Relaxed structures: amorphous Ta35La34Hf31 oxide

A learned potential made each cell by melting and quenching, and DFT then relaxed it at 0 K.

A cell of the glass, with its volume free (Hf10La11O64Ta11), relaxed in r2SCAN+rVV10:
96
Lattice="11.1077 0 0 0 11.1077 0 0 0 11.1077" pbc="T T T"
O 4.112 3.14 0.026
La 3.126 7.505 0.239
O 9.173 8.611 0.152
O 10.272 6.002 0.312
La 0.252 10.037 0.478
O 10.699 1.239 0.576
O 2.177 0.813 0.726
O 6.53 9.112 0.705
O 4.999 0.296 1.003
O 9.659 3.658 1.394
O 4.053 5.72 1.545
O 2.549 9.509 1.546
Hf 0.409 5.085 1.575
O 6.492 3.639 1.665
Hf 4.561 3.8 1.816
Hf 8.336 9.254 1.859
Ta 3.477 0.037 1.975
O 1.634 6.67 1.962
O 8.842 0.189 2.117
Ta 9.864 1.983 2.132
La 8.019 5.249 2.206
O 10.228 8.971 2.514
O 3.783 2.076 2.641
O 2.205 4.31 2.653
O 7.202 7.716 2.724
O 0.28 2.175 3.123
O 4.177 7.658 3.083
O 10.422 5.28 3.252
Ta 3.052 6.072 3.377
Ta 5.714 8.72 3.535
O 7.199 10.078 3.546
O 2.138 0.366 3.598
O 4.524 10.315 3.602
O 8.668 2.152 3.705
Hf 2.155 2.57 3.768
O 4.513 4.617 3.851
Ta 8.335 0.367 4.287
La 0.429 8.679 4.341
O 1.558 6.573 4.49
O 7.241 5.732 4.622
O 9.878 10.719 4.969
O 1.319 3.858 5.157
Hf 11 5.331 5.191
Ta 5.637 5.248 5.343
O 5.902 8.215 5.283
Hf 3.198 11.081 5.281
O 3.932 6.354 5.381
O 10.081 7.187 5.426
O 3.126 2.043 5.475
O 7.252 0.753 5.722
O 3.271 9.066 5.791
O 6.074 3.669 6.142
O 9.89 4.012 6.133
O 1.599 0.115 6.52
La 8.105 7.321 6.649
Ta 4.291 7.803 6.724
O 4.564 0.224 6.768
La 0.662 2.328 6.82
O 0.828 8.687 6.867
O 8.01 9.571 6.986
O 5.752 6.26 7.145
La 4.439 2.597 7.438
Hf 6.46 10.852 7.378
La 10.152 10.192 7.518
O 9.784 1.384 7.648
La 8.195 3.238 7.599
O 0.727 5.701 7.566
O 5.281 9.045 7.817
O 2.976 7.476 8.006
O 6.45 1.635 8.077
Ta 0.973 7.538 8.309
O 8.176 5.589 8.417
La 2.85 10.419 8.546
O 2.37 3.576 8.571
O 10.137 7.667 8.583
O 10.596 3.574 8.896
O 5.849 4.063 9.092
O 1.12 1.236 9.195
Ta 0.991 4.63 9.248
O 7.327 7.802 9.18
O 3.877 1.248 9.327
Ta 6.436 5.792 9.347
O 6.65 10.613 9.431
Hf 10.132 1.574 9.747
O 1.294 8.937 9.68
O 10.015 10.708 9.729
O 8.334 2.322 9.976
O 1.46 6.342 9.976
O 5.096 6.985 10.012
Ta 5.956 8.966 10.055
Hf 9.065 6.996 10.171
O 4.122 9.387 10.241
La 6.158 1.757 10.531
Hf 2.477 2.179 10.458
O 7.473 5.83 10.969
O 1.216 3.841 11.064

A cell of the glass, with its volume free (Hf10La12O68Ta12), relaxed in r2SCAN+rVV10:
102
Lattice="11.2419 0 0 0 11.2419 0 0 0 11.2419" pbc="T T T"
O 1.862 3.888 0.241
Hf 8.976 5.383 0.241
O 6.06 10.313 0.186
Hf 1.619 5.875 0.542
O 1.068 7.92 0.646
O 4.281 1.998 0.69
La 9.109 1.539 0.829
Ta 5.97 2.806 0.89
O 7.877 3.776 0.881
La 7.535 8.393 1.12
O 5.585 6.337 1.206
O 10.987 5.434 1.39
O 4.012 9.102 1.376
O 9.788 9.093 1.391
O 1.565 1.332 1.691
O 6.861 1.46 1.874
O 8.48 6.359 1.865
O 2.676 5.738 2.156
O 5.293 3.868 2.297
La 2.939 3.301 2.403
La 5.258 10.994 2.589
O 9.999 0.453 2.734
O 0.01 2.877 2.918
O 7.6 10.282 2.927
La 4.157 7.39 2.996
La 0.78 8.683 3.031
O 6.518 7.801 3.072
La 7.001 5.234 3.209
Hf 10.887 4.798 3.324
O 1.458 10.729 3.422
O 3.969 1.394 3.524
Ta 0.5 1.074 3.621
O 9.15 4.399 4.136
O 10.087 9.197 4.13
Ta 8.9 10.818 4.121
O 10.974 6.842 4.201
O 1.27 4.686 4.495
O 2.305 7.553 4.481
O 5.081 9.448 4.575
O 1.841 1.937 4.801
O 5.458 6.358 4.994
O 8.17 6.734 4.983
O 8.032 0.871 5.127
O 4.156 3.757 5.102
Hf 6.544 8.153 5.068
O 10.728 0.59 5.183
Ta 3.843 1.973 5.331
O 6.829 3.894 5.393
Ta 9.701 7.784 5.482
Hf 1.426 6.269 5.619
O 8.253 9.379 5.59
O 5.437 0.963 5.683
Hf 8.588 4.723 6.085
O 10.358 5.896 6.327
O 2.336 9.784 6.431
Hf 5.294 4.941 6.522
Hf 7.091 2.008 6.558
O 11.084 8.576 6.568
O 3.181 5.595 6.662
La 4.514 10.252 6.839
La 0.811 1.627 6.999
O 8.788 3.008 6.998
O 5.879 8.328 7.02
O 3.17 1.33 7.056
O 7.18 5.668 7.292
O 5.504 3.066 7.489
O 8.775 7.768 7.494
O 1.497 7.056 7.679
Ta 1.347 9.189 7.852
La 9.279 10.118 7.87
O 7.346 0.497 7.951
O 0.313 3.658 8.001
O 0.398 10.854 8.082
O 4.896 5.956 8.482
Hf 6.917 7.451 8.459
Ta 2.895 5.881 8.601
La 10.46 6.383 8.586
O 2.787 4.067 8.874
O 2.828 8.99 9.068
O 5.032 10.857 9.13
O 11 8.697 9.194
O 7.553 9.276 9.221
La 4.219 2.14 9.307
O 1.787 1.851 9.514
Ta 0.725 3.585 9.831
O 1.142 5.689 9.75
Ta 6.916 11.152 9.835
O 5.495 7.933 10.068
O 10.19 4.463 10.154
O 7.341 6.115 10.214
O 6.587 1.702 10.417
O 8.744 11.183 10.43
O 5.334 4.088 10.619
O 3.398 6.335 10.566
Hf 4.217 9.517 10.629
Ta 5.367 5.98 10.673
O 9.624 7.247 10.741
O 11.046 2.121 10.845
O 2.974 11.117 10.855
Ta 10.813 8.748 11.139
Ta 1.378 0.802 11.17
O 0.211 10.605 11.204

A cell of the glass, with its volume free (Hf11La11O66Ta11), relaxed in r2SCAN+rVV10:
99
Lattice="11.086 0 0 0 11.086 0 0 0 11.086" pbc="T T T"
O 5.737 2.408 0.527
O 4.299 4.604 0.512
O 10.515 7.134 0.521
O 9.767 0.921 0.629
O 1.006 2.056 0.564
O 1.696 4.801 0.846
O 6.317 9.105 0.845
O 3.112 9.575 0.77
O 3.315 6.852 1.554
Ta 4.539 8.631 1.569
La 1.264 8.282 1.653
La 9.816 5.387 1.824
O 7.686 6.338 1.762
O 7.554 0.881 2.055
Ta 3.273 4.811 2.226
O 1.162 10.45 2.321
O 4.889 10.424 2.518
Hf 9.472 1.39 2.613
O 3.307 3.019 2.695
La 5.429 1.859 2.859
O 9.906 3.388 2.963
O 5.076 5.214 2.997
O 5.729 7.883 3.051
La 7.354 9.748 3.074
O 9.572 10.512 3.18
Ta 6.678 6.233 3.333
O 3.347 8.696 3.351
O 11.02 8.304 3.542
O 2.229 5.278 3.77
O 0.213 1.238 3.942
Ta 0.289 10.443 3.924
O 7.655 4.763 4.188
Ta 4.096 10.254 4.345
O 8.515 1.744 4.399
O 8.114 7.579 4.356
O 6.081 0.048 4.476
O 3.511 0.942 4.504
La 2.045 2.737 4.729
Hf 9.263 3.63 4.919
O 6.016 2.64 4.979
O 10.233 5.552 5.096
Hf 10.111 7.579 5.15
O 1.994 9.987 5.051
La 3.5 6.804 5.19
O 5.876 6.439 5.276
O 10.521 9.764 5.729
O 4.222 4.511 5.782
O 4.749 9.239 5.822
Hf 7.159 1.227 5.897
Hf 6.267 4.403 5.963
O 10.863 2.972 6.059
O 0.9 7.605 6.149
O 7.484 9.919 6.35
Hf 7.208 7.564 6.364
O 8.007 3.187 6.494
Ta 1.174 9.421 6.772
O 7.7 5.758 6.945
O 9.117 8 6.885
O 9.179 0.859 6.982
O 1.028 0.458 7.052
O 5.517 0.844 7.102
O 2.317 3.06 7.06
La 0.598 5.274 7.237
O 2.727 6.067 7.218
Ta 10.798 1.729 7.616
Hf 5.776 10.033 7.655
Hf 3.737 4.397 7.772
O 2.769 9.322 7.76
Hf 9.075 9.945 7.773
O 5.8 4.062 7.87
O 6.144 8.015 7.996
La 3.185 1.092 8.263
O 11.077 9.171 8.294
O 10.569 3.476 8.569
La 8.395 4.41 8.712
O 7.408 10.463 8.826
O 10.443 6.312 8.895
O 10.129 0.41 9.144
O 0.984 1.894 9.279
O 4.06 2.883 9.321
O 4.505 5.542 9.33
O 4.686 10.38 9.308
O 1.919 4.684 9.383
O 7.17 2.65 9.565
O 8.898 8.538 9.596
Hf 3.126 9.224 9.837
Ta 10.651 7.909 9.868
O 2.035 10.887 9.941
O 1.758 7.62 10.106
Ta 5.581 3.709 10.219
La 6.75 7.477 10.221
O 6.926 5.153 10.376
Ta 0.742 3.55 10.49
Hf 3.083 6.02 10.579
Ta 0.295 0.423 10.654
La 7.433 0.757 10.742
O 4.442 7.79 10.683
O 10.144 4.131 11.042
O 0.049 9.629 11.001

A cell of the glass, with its volume free (Hf10La12O68Ta12), relaxed in r2SCAN+rVV10:
102
Lattice="11.4815 0 0 0 11.4815 0 0 0 11.4815" pbc="T T T"
O 5.43 10.215 0.095
La 4.224 5.796 0.173
O 0.01 10.19 0.212
La 2.13 8.972 0.383
O 7.216 0.626 0.632
O 9.508 6.317 0.554
Hf 7.273 9.945 0.649
O 2.285 1.997 0.954
O 0.169 4.676 1.049
O 0.927 7.149 1.51
La 0.429 0.601 1.601
O 3.987 7.588 1.726
O 3.029 4.64 1.935
O 2.463 10.537 1.887
O 9.926 1.785 2.088
O 4.779 2.364 2.077
La 9.429 4.246 2.119
Ta 8.194 1.107 2.206
O 7.46 2.923 2.202
O 8.557 10.643 2.201
O 6.681 8.799 2.307
Ta 3.053 2.741 2.66
Hf 1.4 5.549 2.669
Ta 5.176 8.024 3.116
O 1.06 3.619 3.399
O 2.196 1.216 3.523
O 10.949 5.681 3.569
O 0.326 10.841 3.726
O 5.516 6.31 3.793
Hf 2.526 10.683 3.819
O 7.387 0.833 3.91
O 8.378 6.133 3.947
O 4.141 9.336 3.976
O 10.05 8.609 4.068
La 6.08 2.843 4.268
O 3.791 3.157 4.407
O 9.872 3.178 4.513
O 1.952 5.989 4.541
La 7.922 10.08 4.471
Ta 9.889 6.847 4.794
O 1.711 9.017 4.774
Ta 11.412 3.979 4.95
O 6.223 8.496 5.063
Ta 11.331 9.785 5.189
O 3.853 11.402 5.211
Hf 6.82 6.471 5.413
O 6.666 4.516 5.754
O 9.79 10.667 5.819
Hf 1.881 7.329 5.922
O 10.714 5.455 6.068
O 11.37 7.934 6.108
Hf 4.724 9.82 6.124
O 0.684 2.806 6.173
O 8.645 7.31 6.24
La 3.022 1.875 6.313
O 3.679 7.999 6.407
O 6.49 10.715 6.475
O 0.902 10.93 6.485
O 5.51 1.967 6.579
O 8.342 1.203 7.079
La 10.617 1.167 7.128
O 6.184 6.69 7.292
O 3.544 3.811 7.577
Ta 6.677 0.976 7.724
O 1.888 6.298 7.734
O 3.583 10.934 7.699
La 5.808 4.381 7.901
La 10.592 6.747 8.139
La 7.359 8.549 8.243
O 5.091 9.076 8.215
O 1.824 8.857 8.289
Ta 1.749 10.795 8.343
O 1.778 1.284 8.4
Hf 3.584 7.739 8.498
O 9.65 8.777 8.606
O 10.039 2.727 8.693
O 11.259 10.949 8.944
O 6.635 2.451 9.01
Hf 2.561 4.763 8.973
O 8.32 6.229 9.145
O 6.439 11.118 9.099
O 4.253 5.968 9.229
O 1.231 3.489 9.682
Hf 4.594 10.558 9.835
O 10.933 5.222 9.894
O 4.288 1.089 10.232
Ta 10.458 9.728 10.158
O 2.386 10.914 10.196
Ta 10.758 3.211 10.273
O 3.771 8.565 10.293
Hf 2.383 1.887 10.404
O 11.25 7.919 10.442
O 3.676 3.658 10.482
O 1.936 6.143 10.689
O 8.777 10.17 10.774
O 0.145 1.646 10.937
Ta 7.962 6.274 10.945
O 7.228 7.98 11.028
La 5.914 2.399 11.293
O 9.249 3.579 11.343
O 6.542 5.092 11.36
Ta 0.142 6.237 11.409

A cell of the glass, with its volume free (Hf10La10O65Ta12), relaxed in r2SCAN+rVV10:
97
Lattice="11.0995 0 0 0 11.0995 0 0 0 11.0995" pbc="T T T"
Hf 0.329 9.868 0.1
O 10.906 0.911 0.308
La 8.778 3.155 0.266
O 4.479 9.404 0.288
O 7.678 5.263 0.46
O 2.41 5.736 0.489
O 9.402 9.688 0.563
La 4.609 7.075 0.717
La 8.907 7.372 0.816
O 0.652 7.97 1.029
O 8.219 1.007 1.054
Hf 1.024 4.509 1.337
O 1.803 10.734 1.326
O 4.67 3.545 1.365
O 4.263 0.622 1.513
O 2.073 2.793 1.488
La 6.311 10.499 1.746
O 6.925 8.156 1.759
O 10.656 5.923 2.046
Hf 0.725 1.304 2.113
O 10.577 3.235 2.059
O 5.703 5.883 2.618
Hf 3.739 2.15 2.689
O 2.745 7.989 2.658
O 7.871 3.843 2.794
O 1.731 5.239 3.11
Hf 0.86 7.204 3.157
O 5.719 2.207 3.297
Ta 5.997 4.121 3.329
Hf 9.637 4.855 3.428
O 8.469 6.502 3.432
O 5.208 9.122 3.445
O 10.627 0.526 3.474
O 2.203 1.219 3.62
La 8.556 1.631 3.551
Hf 6.686 7.502 3.684
O 3.928 3.939 3.906
O 7.083 11.077 3.893
Ta 3.687 8.379 4.23
O 11 8.566 4.212
O 8.113 8.889 4.27
O 9.901 3.271 4.678
O 10.671 6.027 4.703
O 4.897 7.014 4.78
Ta 2.711 4.996 4.893
O 2.234 6.931 4.953
O 6.315 4.501 5.101
Hf 9.387 7.563 5.275
La 0.871 10.821 5.302
O 2.89 9.495 5.479
O 1.467 3.827 5.619
Ta 7.669 10.384 5.568
O 7.387 6.981 5.785
O 8.216 1.058 5.995
O 9.328 9.495 6.344
Ta 10.887 3.315 6.352
O 3.752 5.297 6.402
Hf 5.717 6.069 6.522
O 6.232 9.874 6.519
O 10.874 1.487 6.672
O 9.425 4.474 6.889
O 10.032 7.194 7.285
O 2.437 1.165 7.366
O 5.568 1.571 7.363
La 2.534 7.741 7.443
O 0.655 9.501 7.362
O 4.825 7.522 7.579
La 7.546 2.741 7.696
O 6.541 5.021 8.016
Ta 10.093 8.984 8.149
O 0.221 3.612 8.24
Ta 3.992 1.485 8.298
Hf 10.167 5.42 8.573
O 1.076 6.214 8.593
O 3.923 3.374 8.773
La 5.971 9.256 8.796
O 8.366 9.615 8.845
La 0.592 1.358 8.983
O 4.248 10.836 9.161
O 8.626 4.253 9.338
O 8.899 1.58 9.442
O 10.432 10.566 9.414
O 8.781 6.71 9.504
Ta 7.131 5.669 9.783
O 10.997 8.19 9.805
O 2.823 7.73 9.884
O 1.823 10.476 9.951
O 6.419 2.859 10.168
O 6.472 7.419 10.215
O 3.507 1.685 10.385
O 5.135 5.284 10.356
Ta 1.288 6.833 10.41
Ta 8.644 11.059 10.438
Ta 4.739 3.449 10.548
O 6.808 10.729 10.501
O 11.08 5.155 10.692
Ta 3.371 10.878 11.047

A cell of the glass, with its volume free (Hf10La11O64Ta11), relaxed in r2SCAN+rVV10:
96
Lattice="11.0382 0 0 0 11.0382 0 0 0 11.0382" pbc="T T T"
O 4.876 2.691 0.531
O 9.467 4.805 0.468
Ta 3.72 1.066 0.579
Hf 0.095 3.727 0.566
O 6.462 8.735 0.632
O 10.608 10.462 0.567
O 3.241 5.501 0.806
O 1.475 8.536 0.915
O 7.44 2.734 1.312
O 0.763 5.949 1.325
O 9.314 8.214 1.333
O 4.631 10.17 1.613
O 7.853 10.958 1.629
O 7.444 5.768 1.837
Ta 10.987 9.104 1.801
O 1.544 3.562 2.034
O 2.718 0.879 2.096
O 9.954 2.775 2.115
Ta 8.617 4.306 2.218
Ta 2.231 5.348 2.449
Hf 6.468 9.698 2.531
Hf 8.097 1.468 2.913
Hf 8.595 7.265 3.061
O 0.637 10.291 3.095
O 2.371 7.194 3.24
O 6.496 7.694 3.22
La 2.988 9.574 3.2
O 9.633 5.444 3.311
O 6.316 0.764 3.499
La 0.773 1.743 3.518
O 3.688 4.742 3.741
O 10.59 7.996 3.678
O 7.808 3.453 3.772
O 8.191 9.288 3.82
O 9.54 0.782 3.988
O 5.274 9.545 4.247
O 1.201 5.165 4.343
La 5.833 5.639 4.389
O 3.24 0.263 4.767
O 8.058 6.745 4.939
Hf 1.111 7.166 4.935
Hf 5.232 0.377 5.137
La 10.071 10.049 5.205
O 2.184 2.712 5.26
O 10.594 2.938 5.308
Hf 6.959 8.542 5.394
O 1.758 9.045 5.385
Ta 2.752 4.486 5.525
O 0.756 0.488 5.741
La 9.249 4.702 5.724
O 2.68 6.423 6.05
O 5.529 7.349 6.06
O 6.872 10.482 6.116
O 7.003 4.731 6.197
O 4.481 4.321 6.337
O 5.479 1.924 6.444
Ta 2.387 10.655 6.533
O 10.987 6.774 6.669
O 8.734 8.566 6.686
Hf 0.681 2.342 6.797
O 4.291 10.342 6.832
O 1.772 4.145 7.272
Ta 6.047 3.627 7.359
O 7.848 2.68 7.468
La 3.893 7.736 7.7
O 2.137 1.109 7.765
O 10.308 1.094 7.916
O 10.439 3.691 7.929
O 2.022 9.466 7.98
La 6.098 0.241 8.133
Ta 9.668 7.863 8.202
Hf 0.532 5.466 8.322
O 9.406 5.884 8.488
Ta 9.242 2.373 8.813
O 5.693 4.987 8.753
O 2.604 6.145 8.916
O 10.21 9.534 8.904
O 5.526 2.463 9.035
O 5.521 9.179 9.05
O 8.164 7.931 9.352
O 0.298 7.22 9.461
La 0.996 10.987 9.611
O 7.956 0.986 9.683
La 3.547 4.054 9.807
O 7.813 3.48 9.91
O 1.11 4.638 10.113
La 7.684 5.834 10.198
O 10.47 2.306 10.338
O 3.263 10.553 10.497
O 2.465 2.009 10.593
O 3.689 7.846 10.607
O 5.668 0.397 10.725
Ta 6.61 2.172 10.719
La 8.489 9.861 10.698
Hf 1.828 6.818 10.772
Ta 4.821 9.292 10.788
